Relaxed point defects in ThOs4Sb12 (Im-3)

Each is one defect in a periodic cell, named by the atoms that it adds and removes. Nearby atoms may have rearranged, and its site needn't be the most stable one. Unless it was free, the lattice is the bulk crystal's, which may come from another functional.

One Th vacancy (Os16Sb48Th3, charge -4), loosely relaxed in r2SCAN+rVV10:
67
Lattice="-9.3102 -9.3102 0 -9.3102 0 -9.3102 0 -9.3102 -9.3102" pbc="T T T"
Sb -15.411 -13.956 -17.126
Sb -12.514 -13.976 -17.124
Os -16.267 -16.266 -16.271
Os -11.661 -11.664 -16.271
Sb -10.745 -9.307 -15.537
Sb -7.876 -9.314 -15.538
Sb -13.957 -17.123 -15.432
Sb -13.972 -10.807 -15.43
Sb -17.133 -15.418 -13.965
Sb -10.814 -15.435 -13.98
Sb -17.115 -12.498 -13.982
Sb -10.796 -12.513 -13.963
Th -13.96 -13.963 -13.947
Sb -13.975 -17.128 -12.512
Sb -13.954 -10.805 -12.51
Sb -10.755 -9.308 -12.517
Sb -7.864 -9.313 -12.519
Os -11.67 -16.266 -11.673
Os -16.259 -11.669 -11.677
Os -11.63 -11.635 -11.639
Os -6.987 -11.634 -11.639
Os -11.634 -6.986 -11.638
Os -6.99 -6.987 -11.641
Sb -9.312 -15.537 -10.754
Sb -15.418 -13.973 -10.812
Sb -12.515 -13.96 -10.809
Sb -9.307 -12.521 -10.767
Sb -9.313 -6.101 -10.763
Sb -9.307 -3.082 -10.757
Sb -15.538 -10.756 -9.317
Sb -12.517 -10.754 -9.316
Sb -6.111 -10.77 -9.316
Sb -3.098 -10.743 -9.317
Th -9.307 -9.314 -9.32
Sb -15.52 -7.879 -9.316
Sb -12.508 -7.852 -9.314
Sb -6.103 -7.868 -9.317
Sb -3.082 -7.865 -9.313
Sb -9.315 -15.538 -7.878
Sb -9.305 -12.521 -7.869
Sb -9.314 -6.104 -7.866
Sb -9.305 -3.089 -7.879
Sb -6.104 -4.661 -7.819
Sb -3.203 -4.65 -7.818
Os -11.629 -11.635 -6.994
Os -6.985 -11.634 -6.993
Os -11.635 -6.987 -6.99
Os -6.99 -6.988 -6.994
Os -2.36 -6.954 -6.953
Os -6.948 -2.355 -6.956
Sb -10.756 -9.309 -6.114
Sb -7.866 -9.313 -6.114
Sb -4.666 -7.817 -6.122
Sb -4.642 -1.493 -6.118
Sb -7.823 -6.109 -4.671
Th -4.65 -4.66 -4.677
Sb -7.805 -3.188 -4.651
Sb -1.485 -3.202 -4.67
Sb -1.501 -6.123 -4.649
Sb -4.644 -7.816 -3.201
Sb -4.666 -1.497 -3.199
Sb -10.743 -9.308 -3.095
Sb -7.874 -9.315 -3.093
Os -6.955 -6.956 -2.364
Os -2.355 -2.355 -2.364
Sb -3.207 -4.665 -1.502
Sb -6.106 -4.645 -1.504

One Os vacancy (Os15Sb48Th4, charge -2), loosely relaxed in r2SCAN+rVV10:
67
Lattice="-9.3102 -9.3102 0 -9.3102 0 -9.3102 0 -9.3102 -9.3102" pbc="T T T"
Sb -12.516 -13.965 -17.142
Sb -15.421 -14.027 -17.009
Os -11.638 -11.642 -16.292
Sb -7.857 -9.257 -15.573
Sb -13.996 -17.052 -15.515
Sb -13.973 -10.834 -15.413
Sb -10.762 -9.317 -15.443
Sb -17.189 -15.482 -14.065
Sb -10.803 -15.437 -13.964
Th -13.966 -14.077 -13.999
Sb -17.125 -12.526 -13.969
Sb -10.807 -12.517 -13.965
Sb -7.824 -12.471 -13.969
Sb -13.95 -17.159 -12.542
Sb -13.966 -10.817 -12.502
Sb -10.744 -9.305 -12.456
Sb -7.877 -9.321 -12.46
Sb -13.979 -7.831 -12.463
Os -6.969 -6.981 -11.705
Os -11.638 -16.296 -11.638
Os -16.295 -11.642 -11.637
Os -11.631 -11.635 -11.636
Os -6.985 -11.642 -11.637
Os -11.639 -6.986 -11.636
Sb -15.408 -13.972 -10.847
Sb -12.523 -13.968 -10.823
Sb -9.309 -12.463 -10.762
Sb -9.298 -6.14 -10.812
Sb -9.316 -3.154 -10.773
Sb -9.328 -15.43 -10.735
Th -9.303 -18.505 -9.275
Sb -15.463 -10.759 -9.305
Sb -12.459 -10.757 -9.312
Sb -6.142 -10.813 -9.305
Sb -3.16 -10.765 -9.309
Th -9.203 -9.298 -9.252
Sb -12.378 -7.868 -9.309
Sb -6.155 -7.84 -9.33
Sb -3.163 -7.845 -9.312
Sb -15.4 -7.801 -9.209
Sb -9.298 -6.129 -7.864
Sb -9.303 -3.136 -7.861
Sb -9.285 -15.538 -7.759
Sb -9.307 -12.494 -7.847
Sb -6.099 -4.664 -7.841
Sb -3.204 -4.664 -7.82
Os -11.638 -11.642 -6.982
Os -6.997 -11.628 -6.987
Os -11.611 -6.982 -6.978
Os -6.986 -6.986 -6.983
Os -2.359 -6.991 -6.985
Os -6.968 -2.344 -6.975
Sb -10.764 -9.309 -6.144
Sb -7.869 -9.308 -6.121
Sb -4.674 -7.84 -6.099
Sb -4.658 -1.476 -6.118
Sb -1.59 -6.105 -4.654
Th -4.76 -4.663 -4.711
Sb -1.508 -3.217 -4.652
Sb -7.811 -6.132 -4.634
Sb -4.662 -1.506 -3.202
Sb -10.756 -9.315 -3.141
Sb -7.871 -9.312 -3.117
Os -6.999 -6.993 -2.259
Os -2.341 -2.337 -2.33
Sb -6.092 -4.652 -1.504
Sb -3.226 -4.667 -1.508

One Sb vacancy (Os16Sb47Th4, charge +1), loosely relaxed in r2SCAN+rVV10:
67
Lattice="-9.3102 -9.3102 0 -9.3102 0 -9.3102 0 -9.3102 -9.3102" pbc="T T T"
Sb -15.443 -13.996 -17.138
Sb -12.522 -13.975 -17.142
Os -16.217 -16.326 -16.265
Os -11.63 -11.651 -16.306
Sb -10.747 -9.319 -15.509
Sb -7.842 -9.328 -15.507
Sb -13.952 -17.115 -15.413
Sb -13.955 -10.79 -15.436
Sb -17.112 -15.431 -13.988
Th -13.941 -13.876 -13.978
Sb -17.123 -12.508 -13.962
Sb -10.792 -12.529 -13.977
Sb -10.809 -15.449 -13.942
Sb -13.968 -17.119 -12.492
Sb -13.964 -10.796 -12.506
Sb -10.771 -9.33 -12.522
Sb -7.846 -9.335 -12.511
Os -11.637 -11.662 -11.652
Os -6.975 -11.667 -11.652
Os -11.633 -16.309 -11.627
Os -16.288 -11.651 -11.644
Os -11.613 -7.008 -11.635
Os -7.006 -7.003 -11.634
Sb -15.405 -13.982 -10.819
Sb -12.492 -13.988 -10.814
Sb -9.309 -6.082 -10.797
Sb -9.305 -3.16 -10.786
Sb -9.306 -12.477 -10.742
Sb -9.319 -15.586 -10.409
Th -9.35 -9.057 -9.514
Sb -15.454 -10.802 -9.314
Sb -12.476 -10.781 -9.324
Sb -6.16 -10.796 -9.321
Sb -3.192 -10.788 -9.322
Sb -15.484 -7.889 -9.303
Sb -12.493 -7.855 -9.31
Sb -6.126 -7.872 -9.304
Sb -3.148 -7.863 -9.318
Sb -9.293 -12.177 -7.913
Sb -12.453 -13.994 -7.835
Sb -9.303 -6.139 -7.825
Sb -6.062 -4.665 -7.829
Sb -9.301 -3.178 -7.849
Os -11.603 -11.655 -6.994
Os -6.987 -11.656 -6.976
Os -11.635 -6.987 -6.989
Os -6.969 -6.978 -6.975
Os -2.362 -7.02 -6.985
Os -6.965 -2.356 -6.983
Sb -10.743 -9.299 -6.153
Sb -7.854 -9.298 -6.142
Sb -4.632 -7.791 -6.108
Sb -4.639 -1.494 -6.125
Sb -1.525 -6.128 -4.677
Th -4.762 -4.592 -4.65
Sb -7.821 -3.201 -4.662
Sb -1.488 -3.22 -4.658
Sb -7.841 -6.128 -4.621
Sb -10.762 -9.313 -3.181
Sb -7.853 -9.318 -3.169
Sb -4.656 -7.803 -3.18
Sb -4.652 -1.478 -3.196
Os -6.996 -6.998 -2.303
Os -2.322 -2.336 -2.334
Sb -6.125 -4.677 -1.491
Sb -3.209 -4.669 -1.516
Th -0.045 -0.105 -0.098

One Sb vacancy (Os16Sb47Th4, charge +3), loosely relaxed in r2SCAN+rVV10:
67
Lattice="-9.3102 -9.3102 0 -9.3102 0 -9.3102 0 -9.3102 -9.3102" pbc="T T T"
Sb -15.44 -13.995 -17.132
Sb -12.521 -13.978 -17.134
Os -11.625 -11.655 -16.303
Os -16.199 -16.32 -16.232
Sb -10.755 -9.314 -15.508
Sb -7.839 -9.321 -15.505
Sb -13.942 -17.126 -15.409
Sb -13.952 -10.791 -15.434
Sb -17.086 -15.421 -13.978
Sb -10.83 -15.431 -13.98
Th -13.966 -13.832 -13.974
Sb -10.793 -12.51 -13.965
Sb -17.129 -12.497 -13.95
Sb -13.951 -17.107 -12.485
Sb -13.971 -10.781 -12.49
Sb -10.772 -9.326 -12.522
Sb -7.844 -9.326 -12.513
Os -11.596 -16.289 -11.586
Os -11.647 -11.655 -11.643
Os -6.971 -11.653 -11.644
Os -16.3 -11.645 -11.629
Os -11.617 -7.004 -11.628
Os -6.991 -6.998 -11.633
Sb -9.299 -15.45 -10.894
Sb -15.41 -13.976 -10.802
Sb -12.515 -13.968 -10.792
Sb -9.306 -6.119 -10.799
Sb -9.303 -3.232 -10.809
Sb -9.303 -12.453 -10.748
Th -9.35 -9.085 -9.502
Th -9.344 -0.364 -9.463
Sb -15.437 -10.803 -9.306
Sb -12.468 -10.78 -9.311
Sb -6.168 -10.79 -9.311
Sb -3.209 -10.791 -9.307
Sb -15.49 -7.896 -9.274
Sb -12.505 -7.859 -9.311
Sb -6.115 -7.869 -9.306
Sb -3.132 -7.877 -9.273
Sb -9.297 -12.209 -7.89
Sb -9.309 -6.166 -7.836
Sb -6.079 -4.665 -7.824
Sb -3.166 -4.68 -7.821
Sb -9.304 -3.221 -7.826
Os -11.605 -11.657 -6.978
Os -6.993 -11.655 -6.967
Os -11.638 -7.003 -6.993
Os -6.976 -6.99 -6.984
Os -6.975 -2.353 -6.986
Os -2.394 -7.007 -6.932
Sb -10.751 -9.306 -6.141
Sb -7.858 -9.306 -6.137
Sb -4.654 -7.804 -6.104
Sb -4.647 -1.489 -6.119
Sb -7.832 -6.109 -4.666
Sb -1.548 -6.115 -4.655
Sb -7.821 -3.182 -4.655
Th -4.722 -4.552 -4.648
Sb -1.486 -3.21 -4.641
Sb -10.763 -9.312 -3.171
Sb -7.849 -9.316 -3.168
Sb -4.657 -7.797 -3.184
Sb -4.643 -1.472 -3.179
Os -7.007 -6.977 -2.288
Os -2.311 -2.327 -2.312
Sb -6.094 -4.656 -1.481
Sb -3.194 -4.666 -1.494

One Sb vacancy (Os16Sb47Th4, charge -3, atomic moments summing to 1.3 μB), relaxed in r2SCAN+rVV10:
67
Lattice="-9.3102 -9.3102 0 -9.3102 0 -9.3102 0 -9.3102 -9.3102" pbc="T T T"
Sb -12.541 -13.942 -17.13
Os -16.19 -16.298 -16.274
Os -11.628 -11.616 -16.312
Sb -10.763 -9.274 -15.462
Sb -7.847 -9.275 -15.458
Sb -13.969 -10.828 -15.435
Sb -17.15 -15.395 -14.037
Sb -10.799 -15.401 -13.953
Th -14.029 -14.11 -14.048
Sb -10.795 -12.487 -13.974
Sb -13.959 -17.136 -12.518
Sb -13.945 -10.825 -12.53
Sb -10.738 -9.278 -12.438
Sb -7.875 -9.281 -12.43
Os -11.641 -16.29 -11.658
Os -16.279 -11.619 -11.661
Os -11.653 -6.928 -11.697
Os -6.964 -6.928 -11.694
Os -11.611 -11.623 -11.626
Os -7.007 -11.627 -11.623
Sb -12.506 -13.962 -10.846
Sb -15.402 -13.938 -10.833
Sb -9.307 -6.151 -10.786
Sb -9.308 -3.155 -10.785
Sb -9.309 -12.596 -10.748
Sb -9.306 -15.564 -10.546
Sb -15.498 -10.748 -9.327
Sb -12.515 -10.731 -9.327
Sb -6.114 -10.748 -9.328
Sb -3.137 -10.732 -9.328
Sb -15.437 -7.828 -9.313
Sb -12.39 -7.826 -9.336
Sb -6.192 -7.836 -9.339
Sb -3.167 -7.815 -9.32
Th -9.301 -18.46 -9.214
Th -9.311 -9.87 -9.039
Sb -9.309 -6.149 -7.891
Sb -9.306 -3.161 -7.885
Sb -12.43 -13.955 -7.845
Sb -6.179 -13.954 -7.848
Sb -9.31 -12.793 -7.788
Sb -6.063 -4.628 -7.826
Os -11.608 -11.577 -7.019
Os -6.999 -11.586 -7.023
Os -2.414 -6.992 -6.976
Os -11.636 -6.943 -6.977
Os -6.981 -6.942 -6.985
Os -6.981 -2.305 -7.001
Sb -10.764 -9.272 -6.123
Sb -7.853 -9.273 -6.129
Sb -13.942 -7.849 -6.144
Sb -4.666 -7.831 -6.139
Sb -4.641 -1.529 -6.125
Sb -10.805 -12.488 -4.683
Sb -7.803 -12.471 -4.685
Sb -1.506 -6.1 -4.725
Th -4.649 -4.775 -4.684
Sb -7.807 -3.156 -4.665
Sb -7.835 -6.076 -4.646
Sb -4.653 -7.83 -3.204
Sb -4.676 -1.511 -3.215
Sb -10.749 -9.295 -3.138
Sb -7.867 -9.294 -3.141
Os -6.97 -6.976 -2.352
Os -2.341 -2.313 -2.35
Sb -6.118 -4.647 -1.528
Sb -3.218 -4.634 -1.516

One Sb vacancy (Os16Sb47Th4, charge +2, atomic moments summing to 0.7 μB), loosely relaxed in r2SCAN+rVV10:
67
Lattice="-9.3102 -9.3102 0 -9.3102 0 -9.3102 0 -9.3102 -9.3102" pbc="T T T"
Sb -15.443 -13.996 -17.143
Sb -12.517 -13.976 -17.14
Os -11.626 -11.653 -16.301
Os -16.207 -16.322 -16.247
Sb -10.745 -9.317 -15.51
Sb -7.836 -9.326 -15.508
Sb -13.945 -17.119 -15.408
Sb -13.951 -10.786 -15.432
Sb -17.102 -15.428 -13.982
Sb -10.819 -15.444 -13.954
Th -13.983 -13.839 -14.008
Sb -17.132 -12.501 -13.952
Sb -10.795 -12.526 -13.967
Sb -13.957 -17.115 -12.488
Sb -13.964 -10.788 -12.494
Sb -10.771 -9.329 -12.529
Sb -7.842 -9.331 -12.515
Os -11.61 -16.306 -11.601
Os -11.637 -11.658 -11.641
Os -6.978 -11.66 -11.643
Os -16.29 -11.65 -11.637
Os -11.609 -7.01 -11.626
Os -6.996 -7.001 -11.634
Sb -15.403 -13.98 -10.817
Sb -12.503 -13.981 -10.812
Sb -9.303 -6.098 -10.791
Sb -9.302 -3.187 -10.786
Sb -9.303 -12.47 -10.739
Sb -9.303 -15.528 -10.628
Th -9.377 -9.083 -9.535
Th -9.373 -0.203 -9.442
Sb -15.452 -10.801 -9.307
Sb -12.477 -10.782 -9.314
Sb -6.167 -10.794 -9.312
Sb -3.203 -10.792 -9.311
Sb -15.487 -7.891 -9.288
Sb -12.503 -7.854 -9.306
Sb -6.127 -7.874 -9.304
Sb -3.148 -7.868 -9.293
Sb -9.29 -12.19 -7.897
Sb -12.456 -13.992 -7.833
Sb -9.303 -6.154 -7.83
Sb -6.068 -4.665 -7.834
Sb -9.299 -3.194 -7.835
Os -11.601 -11.655 -6.983
Os -6.985 -11.657 -6.965
Os -11.636 -6.994 -6.988
Os -6.967 -6.981 -6.978
Os -2.376 -7.014 -6.956
Os -6.963 -2.357 -6.979
Sb -10.742 -9.299 -6.15
Sb -7.853 -9.3 -6.142
Sb -4.641 -7.797 -6.102
Sb -4.639 -1.488 -6.118
Sb -1.535 -6.123 -4.662
Th -4.753 -4.574 -4.688
Sb -7.825 -3.195 -4.656
Sb -7.84 -6.123 -4.641
Sb -1.49 -3.215 -4.644
Sb -10.761 -9.315 -3.18
Sb -7.848 -9.318 -3.17
Sb -4.651 -7.8 -3.18
Sb -4.648 -1.48 -3.184
Os -6.999 -6.989 -2.298
Os -2.314 -2.33 -2.318
Sb -6.104 -4.668 -1.495
Sb -3.199 -4.669 -1.51

One Sb vacancy (Os16Sb47Th4, charge -2, atomic moments summing to 0.7 μB), relaxed in r2SCAN+rVV10:
67
Lattice="-9.3102 -9.3102 0 -9.3102 0 -9.3102 0 -9.3102 -9.3102" pbc="T T T"
Sb -12.546 -13.985 -17.128
Os -16.17 -16.342 -16.252
Os -11.625 -11.659 -16.298
Sb -10.753 -9.307 -15.524
Sb -7.832 -9.321 -15.525
Sb -13.927 -17.139 -15.402
Sb -13.941 -10.813 -15.411
Sb -17.1 -15.43 -14.016
Th -14.029 -13.887 -14.007
Sb -17.131 -12.524 -13.969
Sb -10.79 -12.534 -13.966
Sb -10.819 -15.447 -13.935
Sb -13.951 -17.128 -12.487
Sb -13.946 -10.806 -12.494
Sb -10.756 -9.321 -12.532
Sb -7.839 -9.327 -12.523
Sb -13.963 -7.821 -12.474
Os -16.267 -11.669 -11.654
Os -11.614 -16.328 -11.612
Os -6.985 -11.657 -11.634
Os -11.617 -11.648 -11.637
Os -11.612 -6.997 -11.645
Os -6.993 -6.994 -11.646
Sb -15.392 -13.986 -10.815
Sb -12.486 -13.991 -10.825
Sb -9.303 -6.076 -10.808
Sb -9.294 -3.117 -10.762
Sb -9.302 -12.506 -10.74
Sb -9.294 -15.515 -10.471
Th -9.382 -9.109 -9.55
Th -9.466 -18.477 -9.404
Sb -15.479 -10.792 -9.312
Sb -12.493 -10.783 -9.307
Sb -6.158 -10.791 -9.304
Sb -3.18 -10.782 -9.313
Sb -15.497 -7.886 -9.291
Sb -12.475 -7.863 -9.312
Sb -6.164 -7.884 -9.308
Sb -3.171 -7.836 -9.292
Sb -9.291 -12.09 -7.952
Sb -9.292 -3.165 -7.857
Sb -12.357 -14.007 -7.832
Sb -6.192 -14.002 -7.838
Sb -9.298 -6.133 -7.844
Sb -6.023 -4.672 -7.826
Os -6.937 -11.662 -6.95
Os -11.638 -11.643 -6.964
Os -11.617 -6.992 -6.983
Os -6.979 -6.977 -6.967
Os -2.436 -7.048 -6.951
Os -6.957 -2.366 -6.972
Sb -10.733 -9.31 -6.164
Sb -7.852 -9.313 -6.145
Sb -4.67 -7.832 -6.093
Sb -4.643 -1.511 -6.095
Sb -1.545 -6.133 -4.713
Th -4.748 -4.695 -4.705
Sb -7.813 -3.202 -4.651
Sb -1.504 -3.235 -4.66
Sb -7.851 -6.132 -4.622
Sb -10.75 -9.321 -3.185
Sb -7.845 -9.327 -3.155
Sb -4.655 -1.502 -3.189
Os -6.978 -6.998 -2.315
Os -2.318 -2.336 -2.326
Sb -6.108 -4.672 -1.509
Sb -3.204 -4.67 -1.516

One Sb vacancy (Os16Sb47Th4, charge -4, atomic moments summing to 0.7 μB), loosely relaxed in r2SCAN+rVV10:
67
Lattice="-9.3102 -9.3102 0 -9.3102 0 -9.3102 0 -9.3102 -9.3102" pbc="T T T"
Sb -15.385 -13.946 -17.165
Os -16.105 -16.306 -16.332
Os -11.654 -11.686 -16.312
Sb -13.993 -10.901 -15.465
Sb -10.808 -9.361 -15.496
Sb -7.801 -9.363 -15.489
Sb -16.983 -15.34 -14.015
Sb -10.782 -12.533 -14.001
Th -13.842 -14.166 -13.869
Sb -13.944 -10.88 -12.561
Sb -10.742 -9.309 -12.497
Sb -7.877 -9.315 -12.491
Sb -13.955 -7.915 -12.528
Sb -4.67 -7.91 -12.538
Os -11.697 -16.287 -11.742
Os -16.253 -11.679 -11.71
Os -11.614 -11.661 -11.675
Os -7.004 -11.66 -11.663
Os -11.664 -6.976 -11.713
Os -6.967 -6.983 -11.703
Sb -15.421 -13.982 -10.841
Sb -12.5 -13.985 -10.83
Sb -9.308 -12.633 -10.815
Sb -9.316 -6.132 -10.841
Sb -9.304 -3.139 -10.812
Sb -9.314 -15.602 -10.708
Sb -15.555 -10.771 -9.355
Sb -12.542 -10.752 -9.375
Sb -6.069 -10.771 -9.374
Sb -3.074 -10.755 -9.352
Sb -15.42 -7.906 -9.388
Sb -12.421 -7.871 -9.366
Sb -6.175 -7.881 -9.363
Sb -3.185 -7.889 -9.392
Th -9.274 -9.896 -9.025
Sb -9.307 -6.127 -7.956
Sb -12.527 -13.944 -7.87
Sb -12.499 -4.687 -7.851
Sb -6.105 -4.681 -7.858
Sb -9.304 -3.136 -7.937
Sb -9.314 -12.762 -7.837
Th -9.312 -16.006 -7.537
Os -11.598 -11.61 -7.076
Os -7.026 -11.613 -7.083
Os -11.603 -6.988 -7.02
Os -7.012 -6.994 -7.022
Os -2.509 -6.987 -7.028
Os -6.957 -2.378 -6.999
Sb -4.625 -1.586 -6.157
Sb -10.757 -9.314 -6.11
Sb -7.857 -9.316 -6.098
Sb -13.851 -7.927 -6.128
Sb -4.761 -7.934 -6.134
Sb -10.826 -12.506 -4.719
Sb -7.791 -12.498 -4.724
Sb -10.779 -6.154 -4.7
Sb -7.861 -6.141 -4.698
Sb -1.66 -6.039 -4.712
Sb -7.811 -3.211 -4.686
Th -4.792 -4.902 -4.57
Sb -4.674 -1.567 -3.249
Sb -10.746 -9.325 -3.113
Sb -7.876 -9.332 -3.102
Os -6.931 -6.978 -2.429
Os -2.359 -2.361 -2.391
Sb -6.123 -4.674 -1.509
Sb -3.206 -4.67 -1.529

One interstitial Th atom (Os16Sb48Th5, charge +4), loosely relaxed in r2SCAN+rVV10:
69
Lattice="-9.3102 -9.3102 0 -9.3102 0 -9.3102 0 -9.3102 -9.3102" pbc="T T T"
Sb -15.406 -14.003 -17.153
Os -16.307 -16.359 -16.321
Os -11.667 -11.714 -16.297
Sb -10.796 -9.408 -15.651
Sb -7.809 -9.415 -15.649
Sb -16.036 -15.108 -13.984
Th -13.497 -13.451 -13.999
Sb -10.681 -12.454 -13.987
Sb -7.963 -12.431 -13.987
Th -9.312 -7.249 -13.986
Sb -13.925 -17.154 -12.528
Sb -13.993 -10.738 -12.473
Sb -10.794 -9.405 -12.325
Sb -7.806 -9.417 -12.324
Os -11.667 -11.709 -11.681
Os -6.937 -11.73 -11.695
Os -11.616 -7.031 -11.661
Os -11.606 -16.34 -11.64
Os -16.299 -11.672 -11.65
Os -7 -7.05 -11.649
Sb -9.306 -15.434 -10.815
Sb -15.409 -14.003 -10.823
Sb -12.517 -14.031 -10.786
Sb -9.304 -12.501 -10.776
Sb -9.306 -6.119 -10.793
Sb -9.298 -3.177 -10.784
Sb -15.453 -10.845 -9.323
Sb -12.494 -10.82 -9.333
Sb -6.145 -10.845 -9.342
Sb -3.185 -10.819 -9.334
Sb -15.45 -7.921 -9.333
Sb -12.476 -7.894 -9.335
Sb -6.136 -7.922 -9.329
Sb -3.162 -7.891 -9.329
Th -9.323 -9.179 -9.116
Sb -9.305 -15.43 -7.87
Sb -9.299 -12.483 -7.887
Sb -12.514 -4.724 -7.885
Sb -6.085 -4.725 -7.894
Sb -3.19 -4.677 -7.861
Sb -9.304 -3.19 -7.891
Sb -9.307 -6.121 -7.842
Os -11.61 -11.665 -7.017
Os -6.986 -11.673 -7.014
Os -11.606 -7.031 -7.025
Os -7.006 -7.026 -7.018
Os -2.307 -7.033 -7.001
Os -6.94 -2.417 -6.971
Sb -13.917 -10.754 -6.174
Sb -4.682 -10.735 -6.191
Sb -10.762 -9.342 -6.151
Sb -7.843 -9.349 -6.149
Sb -13.924 -7.843 -6.137
Sb -4.691 -7.836 -6.143
Sb -10.777 -12.491 -4.678
Sb -7.829 -12.459 -4.678
Sb -10.807 -6.178 -4.677
Sb -7.857 -6.162 -4.676
Sb -2.623 -5.801 -4.677
Th -5.184 -4.185 -4.679
Sb -10.76 -9.338 -3.211
Sb -7.839 -9.348 -3.204
Sb -4.692 -7.837 -3.213
Sb -4.607 -1.444 -3.177
Os -7.005 -7.027 -2.335
Os -2.295 -2.351 -2.339
Sb -6.088 -4.725 -1.462
Sb -3.194 -4.674 -1.498
Th -9.332 -9.211 -0.244

One interstitial Th atom (Os16Sb48Th5, charge +2), loosely relaxed in r2SCAN+rVV10:
69
Lattice="-9.3102 -9.3102 0 -9.3102 0 -9.3102 0 -9.3102 -9.3102" pbc="T T T"
Sb -12.592 -13.97 -17.12
Sb -10.481 -9.295 -16.6
Os -16.337 -16.283 -16.284
Os -11.721 -11.659 -16.276
Sb -7.914 -9.31 -15.456
Sb -14.02 -17.158 -15.437
Sb -17.147 -15.41 -13.972
Th -13.834 -14.196 -13.964
Sb -17.144 -12.508 -13.966
Sb -10.778 -12.491 -13.969
Th -11.852 -9.323 -13.971
Sb -10.787 -6.143 -13.968
Sb -14.066 -10.915 -12.453
Sb -4.71 -10.798 -12.505
Sb -7.903 -9.309 -12.479
Sb -4.71 -7.85 -12.502
Os -11.697 -16.275 -11.676
Os -11.716 -11.659 -11.663
Os -7.025 -11.643 -11.657
Os -7.025 -6.968 -11.659
Os -11.725 -6.943 -11.657
Os -16.375 -11.596 -11.608
Sb -10.472 -9.292 -11.35
Sb -9.387 -15.433 -10.755
Sb -12.593 -13.969 -10.813
Sb -6.182 -13.965 -10.81
Sb -9.363 -12.48 -10.769
Sb -9.36 -6.143 -10.765
Sb -6.186 -4.644 -10.8
Sb -9.383 -3.207 -10.764
Th -18.079 -9.342 -9.795
Sb -6.087 -10.829 -9.354
Sb -3.194 -10.764 -9.352
Sb -6.097 -7.812 -9.351
Sb -3.186 -7.827 -9.35
Sb -15.385 -10.833 -9.272
Sb -12.496 -10.763 -9.278
Sb -15.392 -7.807 -9.277
Sb -12.487 -7.827 -9.275
Th -8.8 -9.348 -8.816
Sb -9.363 -15.46 -7.86
Sb -9.385 -12.526 -7.863
Sb -9.387 -6.12 -7.869
Sb -9.367 -3.168 -7.861
Sb -6.185 -13.957 -7.828
Sb -6.182 -4.656 -7.818
Sb -3.274 -4.645 -7.826
Os -11.696 -11.646 -6.956
Os -7.069 -11.6 -7.016
Os -7.071 -7.009 -7.011
Os -2.416 -6.945 -6.966
Os -7.027 -2.332 -6.974
Os -11.694 -6.963 -6.948
Sb -4.76 -10.915 -6.172
Sb -4.754 -7.716 -6.171
Sb -10.826 -9.305 -6.133
Sb -4.711 -1.487 -6.119
Sb -7.828 -9.303 -6.016
Sb -10.777 -12.482 -4.658
Sb -10.779 -6.139 -4.657
Sb -7.841 -6.081 -4.659
Th -4.501 -4.516 -4.651
Sb -7.829 -3.187 -4.659
Sb -7.827 -9.303 -3.298
Sb -10.821 -9.306 -3.174
Sb -4.752 -7.717 -3.15
Os -2.386 -2.338 -2.362
Os -7.067 -7.008 -2.306
Sb -3.276 -4.644 -1.485

One interstitial Th atom (Os16Sb48Th5, charge +3, atomic moments summing to 0.7 μB), loosely relaxed in r2SCAN+rVV10:
69
Lattice="-9.3102 -9.3102 0 -9.3102 0 -9.3102 0 -9.3102 -9.3102" pbc="T T T"
Sb -15.404 -14.003 -17.154
Os -16.305 -16.362 -16.336
Os -11.667 -11.715 -16.293
Sb -10.803 -9.407 -15.62
Sb -7.807 -9.408 -15.622
Sb -16.035 -15.111 -13.987
Th -13.493 -13.451 -13.99
Sb -10.678 -12.47 -13.988
Sb -7.958 -12.44 -13.989
Th -9.313 -7.227 -13.987
Sb -13.927 -17.147 -12.526
Sb -13.996 -10.738 -12.474
Sb -4.611 -10.741 -12.484
Sb -10.803 -9.407 -12.356
Sb -7.805 -9.41 -12.354
Os -16.301 -11.672 -11.651
Os -11.667 -11.713 -11.684
Os -6.945 -11.722 -11.696
Os -11.604 -16.343 -11.643
Os -6.997 -7.052 -11.637
Os -11.611 -7.048 -11.646
Sb -9.304 -15.429 -10.817
Sb -15.408 -14.004 -10.821
Sb -12.517 -14.033 -10.783
Sb -9.304 -12.494 -10.776
Sb -9.304 -6.114 -10.802
Sb -9.303 -3.167 -10.785
Sb -15.456 -10.846 -9.325
Sb -12.489 -10.826 -9.334
Sb -6.149 -10.846 -9.342
Sb -3.18 -10.825 -9.332
Sb -15.447 -7.923 -9.338
Sb -12.472 -7.899 -9.331
Sb -6.136 -7.923 -9.325
Sb -3.161 -7.896 -9.333
Th -9.321 -9.155 -9.14
Sb -9.304 -15.426 -7.86
Sb -9.304 -12.477 -7.885
Sb -12.515 -4.724 -7.884
Sb -6.084 -4.723 -7.882
Sb -9.305 -3.182 -7.893
Sb -9.305 -6.117 -7.843
Sb -3.193 -4.69 -7.847
Os -11.617 -11.667 -7.014
Os -6.991 -11.672 -7.015
Os -11.604 -7.032 -7.024
Os -7.006 -7.029 -7.016
Os -2.301 -7.048 -7.018
Os -6.945 -2.41 -6.972
Sb -13.92 -10.74 -6.177
Sb -4.687 -10.737 -6.188
Sb -7.85 -9.352 -6.152
Sb -10.763 -9.347 -6.153
Sb -13.925 -7.835 -6.14
Sb -4.687 -7.835 -6.144
Sb -7.827 -12.486 -4.678
Sb -10.801 -6.175 -4.678
Sb -7.846 -6.158 -4.677
Sb -2.624 -5.81 -4.678
Th -5.169 -4.156 -4.677
Sb -1.475 -3.22 -4.677
Sb -7.845 -9.353 -3.201
Sb -10.76 -9.347 -3.206
Sb -4.688 -7.836 -3.213
Os -7.005 -7.03 -2.337
Os -2.305 -2.355 -2.341
Sb -6.088 -4.722 -1.472
Sb -3.196 -4.689 -1.509
Th -9.325 -9.169 -0.216
